Relaxed surfaces of Ba2RhCd (P21/m)

Miller indices refer to the conventional cell with roughly a = 6.8 Å, b = 4.7 Å, c = 9.4 Å, beta = 110.5°. A slab's termination, or an adsorbate's site, needn't be the most stable one. Unless it was free, the lattice is the bulk crystal's, which may come from another functional.

A (20-1) slab (16 Ba, 8 Cd and 8 Rh atoms), relaxed in r2SCAN:
32
Lattice="4.5191 0 0 0 17.5891 0 0 0 29.6739" pbc="T T F"
Cd 1.13 6.305 8.207
Ba 3.389 3.65 8.381
Ba 3.389 17.391 9.539
Rh 3.389 6.903 9.834
Ba 1.13 9.139 9.807
Rh 1.13 2.145 10.225
Cd 1.13 15.132 10.946
Ba 3.389 12.477 11.336
Ba 1.13 5.29 11.479
Cd 3.389 2.623 11.682
Rh 3.389 15.613 12.373
Ba 1.13 0.365 12.974
Ba 3.389 8.45 13.108
Rh 1.13 10.868 13.093
Ba 1.13 14.193 14.359
Cd 3.389 11.485 14.581
Cd 1.13 6.502 15.093
Ba 3.389 3.795 15.314
Rh 3.389 7.12 16.581
Ba 1.13 9.538 16.566
Ba 3.389 0.034 16.7
Rh 1.13 2.375 17.3
Cd 1.13 15.365 17.992
Ba 3.389 12.698 18.195
Ba 1.13 5.511 18.337
Cd 3.389 2.856 18.728
Rh 3.389 15.842 19.449
Rh 1.13 11.085 19.84
Ba 3.389 8.849 19.867
Ba 1.13 0.597 20.135
Ba 1.13 14.338 21.293
Cd 3.389 11.683 21.467
